Relaxed structures from a DFT study of a neutral C atom on N's site in clean GaN(11-20)

They can include metastable forms and reference structures, such as a clean host or a free molecule. Learned potentials proposed many of the starting structures, and made any amorphous part.

A slab (CGa64H16N63, net moment 1 μB), relaxed in r2SCAN+rVV10 with the first 32 atoms held:
144
Lattice="11.0051 0 0 0 10.3482 0 0 0 25" pbc="T T F"
H 1.093 2.071 6
H 6.595 2.071 6
H 4.41 4.658 6
H 9.912 4.658 6
H 1.093 7.245 6
H 6.595 7.245 6
H 4.41 9.832 6
H 9.912 9.832 6
H 4.145 2.281 6.458
H 9.648 2.281 6.458
H 1.357 4.868 6.458
H 6.86 4.868 6.458
H 4.145 7.455 6.458
H 9.648 7.455 6.458
H 1.357 10.042 6.458
H 6.86 10.042 6.458
Ga 3.668 0 7.284
Ga 9.171 0 7.284
N 3.668 1.949 7.284
N 9.171 1.949 7.284
Ga 1.834 2.587 7.284
Ga 7.337 2.587 7.284
N 1.834 4.536 7.284
N 7.337 4.536 7.284
Ga 3.668 5.174 7.284
Ga 9.171 5.174 7.284
N 3.668 7.123 7.284
N 9.171 7.123 7.284
Ga 1.834 7.761 7.284
Ga 7.337 7.761 7.284
N 1.834 9.71 7.284
N 7.337 9.71 7.284
Ga 0.894 0.03 8.865
Ga 6.396 0.03 8.864
N 0.937 1.975 8.892
N 6.439 1.975 8.892
Ga 4.608 2.617 8.867
Ga 10.111 2.617 8.865
N 4.565 4.562 8.894
N 10.068 4.562 8.892
Ga 0.894 5.203 8.865
Ga 6.396 5.203 8.866
N 0.937 7.148 8.891
N 6.439 7.148 8.891
Ga 4.609 7.79 8.865
Ga 10.112 7.791 8.864
N 4.566 9.736 8.891
N 10.069 9.736 8.891
N 9.18 7.151 10.45
N 7.328 9.738 10.449
Ga 3.66 0.028 10.471
Ga 9.163 0.028 10.471
N 3.678 1.978 10.455
N 9.18 1.977 10.452
Ga 1.843 2.615 10.473
Ga 7.345 2.615 10.474
N 1.825 4.564 10.452
N 7.326 4.564 10.454
Ga 3.66 5.201 10.476
Ga 9.161 5.202 10.472
N 3.678 7.151 10.451
Ga 1.843 7.789 10.471
Ga 7.345 7.789 10.471
N 1.826 9.738 10.45
Ga 0.914 0.027 12.045
Ga 6.416 0.028 12.043
Ga 10.092 2.614 12.047
Ga 0.912 5.201 12.046
Ga 4.59 7.788 12.045
Ga 10.093 7.788 12.044
N 0.922 1.976 12.058
N 6.424 1.977 12.059
Ga 4.59 2.614 12.052
N 4.579 4.563 12.064
N 10.082 4.563 12.057
Ga 6.414 5.201 12.051
N 6.424 7.15 12.054
N 0.922 7.15 12.055
N 4.582 9.737 12.054
N 10.085 9.737 12.054
Ga 3.67 0.028 13.645
Ga 9.171 0.026 13.644
N 3.673 1.978 13.646
N 9.172 1.975 13.637
N 1.831 4.562 13.636
N 7.329 4.564 13.645
Ga 9.165 5.2 13.647
N 3.671 7.146 13.634
N 9.172 7.15 13.633
Ga 1.837 7.786 13.645
Ga 7.337 7.786 13.644
N 1.836 9.737 13.634
N 7.337 9.736 13.63
Ga 1.836 2.612 13.65
Ga 7.336 2.614 13.652
Ga 3.666 5.196 13.657
Ga 0.914 0.031 15.211
Ga 6.417 0.033 15.205
N 0.928 1.981 15.239
N 6.432 1.983 15.243
Ga 4.593 2.612 15.236
Ga 10.093 2.615 15.215
N 10.072 4.566 15.234
Ga 0.905 5.203 15.21
Ga 6.409 5.201 15.231
N 0.929 7.154 15.232
N 6.43 7.15 15.232
Ga 4.594 7.79 15.207
Ga 10.098 7.791 15.208
N 4.581 9.738 15.228
N 10.083 9.742 15.23
N 4.57 4.565 15.256
N 3.672 1.949 16.84
N 9.167 1.972 16.83
N 1.821 4.557 16.821
N 7.326 4.562 16.85
N 9.18 7.138 16.821
N 3.666 7.154 16.821
Ga 7.366 7.783 16.85
N 1.832 9.729 16.827
N 7.353 9.721 16.8
Ga 3.655 0.009 16.859
Ga 9.162 0.027 16.862
Ga 1.858 2.609 16.873
Ga 7.341 2.61 16.888
Ga 3.644 5.205 16.885
Ga 9.152 5.192 16.866
Ga 1.847 7.785 16.867
Ga 0.738 0.149 18.204
Ga 6.265 0.102 18.191
Ga 10.268 2.732 18.207
Ga 0.724 5.32 18.198
Ga 4.778 7.907 18.192
Ga 10.269 7.909 18.202
Ga 4.738 2.616 18.308
Ga 6.305 5.352 18.29
N 6.445 1.906 18.424
N 0.932 1.959 18.422
N 10.064 4.542 18.422
N 0.93 7.128 18.417
N 6.468 7.177 18.422
N 4.577 9.715 18.412
N 10.076 9.719 18.413
C 4.599 4.508 18.477

A slab (CGa64H16N63, net moment 1 μB), relaxed in r2SCAN+rVV10 with the first 32 atoms held:
144
Lattice="11.0051 0 0 0 10.3482 0 0 0 25" pbc="T T F"
H 1.093 2.071 6
H 6.595 2.071 6
H 4.41 4.658 6
H 9.912 4.658 6
H 1.093 7.245 6
H 6.595 7.245 6
H 4.41 9.832 6
H 9.912 9.832 6
H 4.145 2.281 6.458
H 9.648 2.281 6.458
H 1.357 4.868 6.458
H 6.86 4.868 6.458
H 4.145 7.455 6.458
H 9.648 7.455 6.458
H 1.357 10.042 6.458
H 6.86 10.042 6.458
Ga 3.668 0 7.284
Ga 9.171 0 7.284
N 3.668 1.949 7.284
N 9.171 1.949 7.284
Ga 1.834 2.587 7.284
Ga 7.337 2.587 7.284
N 1.834 4.536 7.284
N 7.337 4.536 7.284
Ga 3.668 5.174 7.284
Ga 9.171 5.174 7.284
N 3.668 7.123 7.284
N 9.171 7.123 7.284
Ga 1.834 7.761 7.284
Ga 7.337 7.761 7.284
N 1.834 9.71 7.284
N 7.337 9.71 7.284
Ga 0.894 0.03 8.865
Ga 6.397 0.03 8.865
N 0.937 1.975 8.892
N 6.44 1.975 8.892
Ga 4.61 2.616 8.864
Ga 10.111 2.616 8.867
N 4.566 4.561 8.889
N 10.067 4.562 8.894
Ga 0.892 5.203 8.865
Ga 6.396 5.204 8.864
N 0.936 7.148 8.892
N 6.439 7.149 8.891
Ga 4.609 7.791 8.864
Ga 10.111 7.79 8.867
N 4.567 9.736 8.891
N 10.069 9.735 8.892
N 7.327 4.563 10.448
N 3.677 7.151 10.449
N 7.329 9.738 10.449
Ga 3.661 0.027 10.471
Ga 9.164 0.027 10.474
N 3.678 1.976 10.45
N 9.182 1.977 10.455
Ga 1.843 2.614 10.473
Ga 7.347 2.615 10.474
N 1.822 4.564 10.453
Ga 3.658 5.202 10.468
Ga 9.16 5.201 10.477
N 9.181 7.15 10.454
Ga 1.842 7.789 10.472
Ga 7.346 7.789 10.472
N 1.826 9.738 10.451
Ga 0.914 0.026 12.046
Ga 6.42 0.028 12.046
Ga 4.593 2.613 12.044
N 4.578 4.562 12.048
Ga 0.907 5.201 12.047
Ga 6.415 5.199 12.045
Ga 4.592 7.788 12.043
N 0.923 1.976 12.058
N 6.428 1.976 12.059
Ga 10.093 2.613 12.053
N 10.08 4.563 12.066
N 0.921 7.15 12.057
N 6.425 7.148 12.055
Ga 10.091 7.786 12.051
N 4.584 9.737 12.054
N 10.086 9.736 12.058
Ga 3.671 0.026 13.644
N 3.673 1.975 13.635
N 9.179 1.976 13.647
Ga 1.839 2.611 13.649
N 1.823 4.562 13.639
N 7.331 4.562 13.629
Ga 3.662 5.2 13.632
N 3.668 7.15 13.631
N 9.177 7.144 13.645
Ga 1.835 7.787 13.646
Ga 7.341 7.784 13.646
N 1.835 9.736 13.635
N 7.344 9.731 13.628
Ga 9.174 0.024 13.652
Ga 7.339 2.611 13.658
Ga 9.164 5.194 13.664
Ga 0.916 0.029 15.214
Ga 6.421 0.015 15.208
N 6.438 1.949 15.235
N 0.939 1.983 15.243
Ga 4.615 2.613 15.203
Ga 10.098 2.61 15.23
N 4.571 4.564 15.204
Ga 0.917 5.201 15.226
Ga 6.421 5.205 15.231
N 0.934 7.15 15.241
N 6.429 7.171 15.232
Ga 4.598 7.794 15.202
Ga 10.099 7.785 15.221
N 4.576 9.741 15.233
N 10.086 9.735 15.238
N 10.073 4.565 15.265
N 9.203 1.94 16.845
N 3.694 1.98 16.831
N 1.869 4.557 16.836
Ga 3.689 5.196 16.826
N 3.681 7.137 16.824
N 1.846 9.731 16.823
N 7.351 9.721 16.822
Ga 3.661 0.032 16.861
Ga 9.171 0.006 16.88
Ga 1.872 2.609 16.874
Ga 7.377 2.582 16.888
C 7.308 4.53 16.86
Ga 9.177 5.209 16.94
N 9.19 7.152 16.854
Ga 1.862 7.786 16.866
Ga 7.36 7.782 16.867
Ga 0.76 0.148 18.209
Ga 6.253 0.1 18.215
Ga 4.833 2.7 18.191
Ga 10.295 2.725 18.212
Ga 0.784 5.323 18.221
Ga 4.752 7.928 18.198
Ga 10.296 7.912 18.226
Ga 6.321 5.413 18.283
N 6.47 1.897 18.448
N 0.964 1.956 18.427
N 4.668 4.542 18.361
N 0.962 7.135 18.427
N 4.555 9.731 18.42
N 10.099 9.719 18.433
N 10.135 4.536 18.451
N 6.444 7.225 18.472

A slab (CGa64H16N63, net moment 1 μB), relaxed in r2SCAN+rVV10 with the first 32 atoms held:
144
Lattice="11.0051 0 0 0 10.3482 0 0 0 25" pbc="T T F"
H 1.093 2.071 6
H 6.595 2.071 6
H 4.41 4.658 6
H 9.912 4.658 6
H 1.093 7.245 6
H 6.595 7.245 6
H 4.41 9.832 6
H 9.912 9.832 6
H 4.145 2.281 6.458
H 9.648 2.281 6.458
H 1.357 4.868 6.458
H 6.86 4.868 6.458
H 4.145 7.455 6.458
H 9.648 7.455 6.458
H 1.357 10.042 6.458
H 6.86 10.042 6.458
Ga 3.668 0 7.284
Ga 9.171 0 7.284
N 3.668 1.949 7.284
N 9.171 1.949 7.284
Ga 1.834 2.587 7.284
Ga 7.337 2.587 7.284
N 1.834 4.536 7.284
N 7.337 4.536 7.284
Ga 3.668 5.174 7.284
Ga 9.171 5.174 7.284
N 3.668 7.123 7.284
N 9.171 7.123 7.284
Ga 1.834 7.761 7.284
Ga 7.337 7.761 7.284
N 1.834 9.71 7.284
N 7.337 9.71 7.284
Ga 0.894 0.03 8.865
Ga 6.397 0.029 8.865
N 0.937 1.975 8.891
N 6.439 1.974 8.891
Ga 4.609 2.616 8.866
Ga 10.111 2.616 8.865
N 4.566 4.561 8.896
N 10.068 4.561 8.891
Ga 0.893 5.204 8.864
Ga 6.396 5.204 8.866
N 0.937 7.149 8.891
N 6.439 7.148 8.891
Ga 4.609 7.791 8.864
Ga 10.111 7.791 8.865
N 4.566 9.736 8.891
N 10.069 9.736 8.891
N 1.826 4.563 10.449
N 3.678 7.149 10.45
N 9.179 7.151 10.45
N 7.328 9.737 10.45
Ga 3.662 0.029 10.473
Ga 9.162 0.028 10.471
N 3.679 1.979 10.453
N 9.179 1.977 10.451
Ga 1.844 2.614 10.472
Ga 7.344 2.614 10.474
N 7.322 4.563 10.452
Ga 3.658 5.202 10.478
Ga 9.157 5.201 10.47
Ga 1.844 7.79 10.471
Ga 7.345 7.788 10.472
N 1.827 9.739 10.451
Ga 0.914 0.029 12.045
Ga 6.417 0.028 12.046
Ga 10.093 2.613 12.045
N 10.084 4.561 12.047
Ga 0.906 5.202 12.036
Ga 4.593 7.788 12.042
Ga 10.093 7.789 12.043
N 0.922 1.976 12.055
N 6.423 1.977 12.058
Ga 4.586 2.609 12.058
N 4.575 4.563 12.08
Ga 6.416 5.196 12.055
N 6.425 7.145 12.057
N 0.921 7.15 12.053
N 4.585 9.734 12.052
N 10.086 9.737 12.054
Ga 3.668 0.006 13.647
Ga 9.173 0.025 13.646
N 3.665 1.945 13.63
N 9.178 1.973 13.635
Ga 1.841 2.609 13.647
N 1.809 4.561 13.628
N 7.362 4.557 13.624
Ga 9.182 5.197 13.642
N 9.182 7.147 13.635
N 3.661 7.17 13.628
Ga 1.826 7.792 13.647
Ga 7.348 7.786 13.642
N 1.826 9.736 13.638
N 7.343 9.731 13.628
Ga 7.339 2.606 13.653
Ga 3.629 5.227 13.665
Ga 0.909 0.031 15.214
Ga 6.424 0.005 15.213
N 6.448 1.939 15.237
N 0.928 1.98 15.236
Ga 4.598 2.585 15.214
Ga 10.095 2.614 15.213
N 10.077 4.564 15.238
Ga 0.9 5.199 15.211
Ga 6.439 5.206 15.203
N 0.926 7.15 15.238
N 6.456 7.171 15.239
Ga 4.604 7.775 15.21
Ga 10.094 7.789 15.215
N 4.58 9.725 15.238
N 10.077 9.74 15.239
C 4.61 4.538 15.254
N 3.649 1.924 16.829
N 9.179 1.966 16.834
N 7.377 4.547 16.824
N 1.797 4.553 16.844
N 9.181 7.142 16.838
N 3.655 7.168 16.837
N 1.824 9.728 16.833
N 7.346 9.725 16.841
Ga 9.161 0.022 16.874
Ga 1.847 2.603 16.869
Ga 7.36 2.602 16.854
Ga 3.584 5.236 16.855
Ga 9.175 5.195 16.876
Ga 1.833 7.791 16.872
Ga 7.365 7.785 16.871
Ga 3.649 10.342 16.87
Ga 6.26 5.319 18.148
Ga 6.245 0.147 18.205
Ga 0.738 0.151 18.214
Ga 4.759 2.697 18.16
Ga 10.268 2.733 18.214
Ga 0.717 5.326 18.227
Ga 4.772 7.908 18.207
Ga 10.269 7.914 18.217
N 4.579 4.531 18.328
N 0.933 1.96 18.428
N 6.433 1.962 18.413
N 10.065 4.541 18.444
N 0.931 7.134 18.431
N 6.433 7.119 18.417
N 4.579 9.715 18.427
N 10.075 9.723 18.43

A slab (CGa64H16N63, net moment 1 μB), relaxed in r2SCAN+rVV10 with the first 32 atoms held:
144
Lattice="11.0051 0 0 0 10.3482 0 0 0 25" pbc="T T F"
H 1.093 2.071 6
H 6.595 2.071 6
H 4.41 4.658 6
H 9.912 4.658 6
H 1.093 7.245 6
H 6.595 7.245 6
H 4.41 9.832 6
H 9.912 9.832 6
H 4.145 2.281 6.458
H 9.648 2.281 6.458
H 1.357 4.868 6.458
H 6.86 4.868 6.458
H 4.145 7.455 6.458
H 9.648 7.455 6.458
H 1.357 10.042 6.458
H 6.86 10.042 6.458
Ga 3.668 0 7.284
Ga 9.171 0 7.284
N 3.668 1.949 7.284
N 9.171 1.949 7.284
Ga 1.834 2.587 7.284
Ga 7.337 2.587 7.284
N 1.834 4.536 7.284
N 7.337 4.536 7.284
Ga 3.668 5.174 7.284
Ga 9.171 5.174 7.284
N 3.668 7.123 7.284
N 9.171 7.123 7.284
Ga 1.834 7.761 7.284
Ga 7.337 7.761 7.284
N 1.834 9.71 7.284
N 7.337 9.71 7.284
Ga 0.894 0.03 8.866
Ga 6.396 0.029 8.866
N 0.936 1.975 8.893
N 6.438 1.972 8.891
Ga 4.609 2.614 8.867
Ga 10.11 2.617 8.868
N 4.563 4.56 8.89
N 10.073 4.562 8.892
Ga 0.895 5.205 8.866
Ga 6.394 5.204 8.854
N 0.938 7.15 8.893
N 6.438 7.149 8.89
Ga 4.609 7.791 8.866
Ga 10.112 7.791 8.866
N 4.564 9.736 8.894
N 10.069 9.737 8.893
N 7.331 4.559 10.416
N 7.332 9.735 10.448
Ga 3.66 0.027 10.476
Ga 9.162 0.032 10.474
N 3.674 1.977 10.454
N 9.181 1.982 10.457
Ga 1.841 2.613 10.476
Ga 7.34 2.609 10.479
N 1.824 4.564 10.456
Ga 3.663 5.2 10.472
Ga 9.163 5.199 10.472
N 3.677 7.148 10.452
N 9.184 7.15 10.455
Ga 1.844 7.79 10.474
Ga 7.349 7.79 10.469
N 1.823 9.74 10.455
Ga 6.413 0.004 12.048
N 6.416 1.937 12.048
Ga 4.598 2.606 12.05
Ga 6.448 5.201 12.02
N 6.425 7.161 12.049
Ga 4.589 7.782 12.05
Ga 10.098 7.798 12.045
Ga 0.913 0.031 12.052
N 0.919 1.981 12.065
Ga 10.082 2.615 12.061
N 4.589 4.559 12.054
N 10.084 4.568 12.068
Ga 0.924 5.205 12.055
N 0.926 7.152 12.062
N 4.573 9.728 12.061
N 10.085 9.743 12.059
N 3.675 1.975 13.646
N 9.17 1.96 13.647
C 7.321 4.539 13.649
N 1.845 4.564 13.645
N 3.676 7.142 13.646
N 9.193 7.183 13.648
N 1.832 9.737 13.644
N 7.331 9.722 13.647
Ga 3.671 0.022 13.655
Ga 9.165 0.012 13.657
Ga 1.84 2.612 13.656
Ga 7.306 2.587 13.661
Ga 3.694 5.193 13.657
Ga 9.19 5.25 13.665
Ga 1.84 7.786 13.656
Ga 7.333 7.77 13.659
Ga 0.912 0.032 15.222
Ga 6.414 0.003 15.234
N 0.925 1.984 15.243
Ga 4.604 2.605 15.228
Ga 10.085 2.616 15.22
Ga 0.925 5.206 15.224
N 0.933 7.155 15.247
Ga 4.594 7.781 15.227
Ga 10.101 7.8 15.237
N 4.571 9.729 15.246
N 6.425 1.939 15.27
N 4.595 4.562 15.255
N 10.082 4.571 15.254
Ga 6.456 5.204 15.283
N 6.436 7.163 15.271
N 10.079 9.747 15.253
N 3.669 1.966 16.841
N 9.173 1.971 16.845
N 1.844 4.554 16.836
N 3.672 7.137 16.843
N 9.177 7.14 16.85
N 1.837 9.729 16.836
Ga 3.655 0.02 16.878
Ga 9.158 0.025 16.889
Ga 1.853 2.607 16.878
Ga 7.349 2.6 16.892
N 7.345 4.55 16.909
Ga 3.664 5.194 16.892
Ga 9.162 5.194 16.9
Ga 1.856 7.784 16.881
Ga 7.359 7.782 16.904
N 7.343 9.724 16.857
Ga 0.745 0.145 18.217
Ga 6.238 0.143 18.226
Ga 4.764 2.726 18.224
Ga 10.276 2.731 18.219
Ga 0.753 5.321 18.221
Ga 4.766 7.907 18.221
Ga 10.278 7.907 18.224
Ga 6.24 5.317 18.266
N 0.939 1.955 18.429
N 6.431 1.951 18.446
N 4.567 4.537 18.444
N 10.095 4.541 18.439
N 0.942 7.131 18.432
N 4.569 9.716 18.429
N 10.083 9.717 18.434
N 6.431 7.131 18.451

A slab (CGa64H16N63, net moment 1 μB), relaxed in r2SCAN+rVV10 with the first 32 atoms held:
144
Lattice="11.0051 0 0 0 10.3482 0 0 0 25" pbc="T T F"
H 1.093 2.071 6
H 6.595 2.071 6
H 4.41 4.658 6
H 9.912 4.658 6
H 1.093 7.245 6
H 6.595 7.245 6
H 4.41 9.832 6
H 9.912 9.832 6
H 4.145 2.281 6.458
H 9.648 2.281 6.458
H 1.357 4.868 6.458
H 6.86 4.868 6.458
H 4.145 7.455 6.458
H 9.648 7.455 6.458
H 1.357 10.042 6.458
H 6.86 10.042 6.458
Ga 3.668 0 7.284
Ga 9.171 0 7.284
N 3.668 1.949 7.284
N 9.171 1.949 7.284
Ga 1.834 2.587 7.284
Ga 7.337 2.587 7.284
N 1.834 4.536 7.284
N 7.337 4.536 7.284
Ga 3.668 5.174 7.284
Ga 9.171 5.174 7.284
N 3.668 7.123 7.284
N 9.171 7.123 7.284
Ga 1.834 7.761 7.284
Ga 7.337 7.761 7.284
N 1.834 9.71 7.284
N 7.337 9.71 7.284
Ga 0.895 0.032 8.864
Ga 6.4 0.031 8.866
N 0.938 1.975 8.889
N 6.442 1.976 8.893
Ga 4.608 2.607 8.874
Ga 10.113 2.616 8.865
N 4.565 4.559 8.905
N 10.067 4.559 8.885
Ga 0.883 5.206 8.855
Ga 6.403 5.199 8.878
N 0.936 7.149 8.889
N 6.443 7.143 8.893
Ga 4.617 7.791 8.861
Ga 10.112 7.794 8.863
N 4.572 9.731 8.885
N 10.071 9.737 8.889
N 3.674 1.944 10.44
N 1.8 4.561 10.438
N 7.352 4.562 10.449
N 3.67 7.169 10.442
N 7.337 9.733 10.443
Ga 3.662 0.008 10.47
Ga 9.167 0.029 10.471
N 9.188 1.976 10.451
Ga 1.851 2.61 10.47
Ga 7.35 2.611 10.479
Ga 3.613 5.227 10.477
Ga 9.175 5.202 10.472
N 9.191 7.15 10.45
Ga 1.835 7.796 10.471
Ga 7.357 7.788 10.469
N 1.82 9.738 10.451
Ga 0.915 0.032 12.045
Ga 6.43 0.006 12.046
Ga 4.605 2.589 12.037
Ga 10.098 2.614 12.046
C 4.618 4.536 12.047
Ga 0.91 5.199 12.044
Ga 4.607 7.774 12.042
Ga 10.096 7.79 12.046
N 6.449 1.938 12.057
N 0.928 1.979 12.056
N 10.089 4.562 12.058
Ga 6.441 5.207 12.062
N 0.925 7.148 12.057
N 6.453 7.169 12.059
N 4.59 9.723 12.054
N 10.088 9.738 12.057
Ga 3.675 0.008 13.644
Ga 9.179 0.027 13.65
N 3.671 1.947 13.638
N 9.185 1.975 13.639
Ga 1.848 2.61 13.645
Ga 7.346 2.609 13.638
N 1.818 4.563 13.644
N 7.376 4.56 13.65
Ga 3.631 5.238 13.642
N 3.666 7.174 13.644
N 9.188 7.15 13.642
Ga 1.829 7.796 13.646
N 1.832 9.739 13.636
N 7.349 9.734 13.646
Ga 9.192 5.201 13.654
Ga 7.354 7.789 13.651
Ga 0.919 0.033 15.215
Ga 6.424 0.033 15.213
N 0.936 1.983 15.237
N 6.437 1.984 15.234
Ga 4.596 2.609 15.196
Ga 10.102 2.617 15.214
N 4.58 4.567 15.21
N 10.089 4.567 15.248
Ga 0.91 5.208 15.223
Ga 6.428 5.201 15.201
N 0.935 7.157 15.241
N 6.439 7.152 15.238
Ga 4.605 7.795 15.216
Ga 10.102 7.795 15.219
N 4.587 9.741 15.239
N 10.087 9.744 15.241
N 3.675 1.971 16.82
N 9.178 1.97 16.831
N 1.842 4.558 16.831
N 7.345 4.557 16.826
N 3.676 7.146 16.828
N 9.178 7.145 16.834
N 1.844 9.733 16.83
N 7.346 9.732 16.832
Ga 3.662 0.025 16.867
Ga 9.165 0.025 16.873
Ga 1.857 2.611 16.868
Ga 7.36 2.611 16.866
Ga 3.652 5.205 16.863
Ga 9.163 5.198 16.874
Ga 1.857 7.788 16.871
Ga 7.361 7.786 16.871
Ga 6.249 0.148 18.207
Ga 0.747 0.15 18.208
Ga 4.776 2.729 18.192
Ga 10.277 2.735 18.207
Ga 0.743 5.324 18.21
Ga 6.252 5.327 18.196
Ga 4.774 7.913 18.206
Ga 10.277 7.911 18.21
N 0.941 1.961 18.419
N 6.442 1.959 18.418
N 4.585 4.543 18.391
N 10.082 4.545 18.423
N 0.94 7.133 18.42
N 6.44 7.135 18.422
N 4.579 9.722 18.419
N 10.085 9.721 18.422
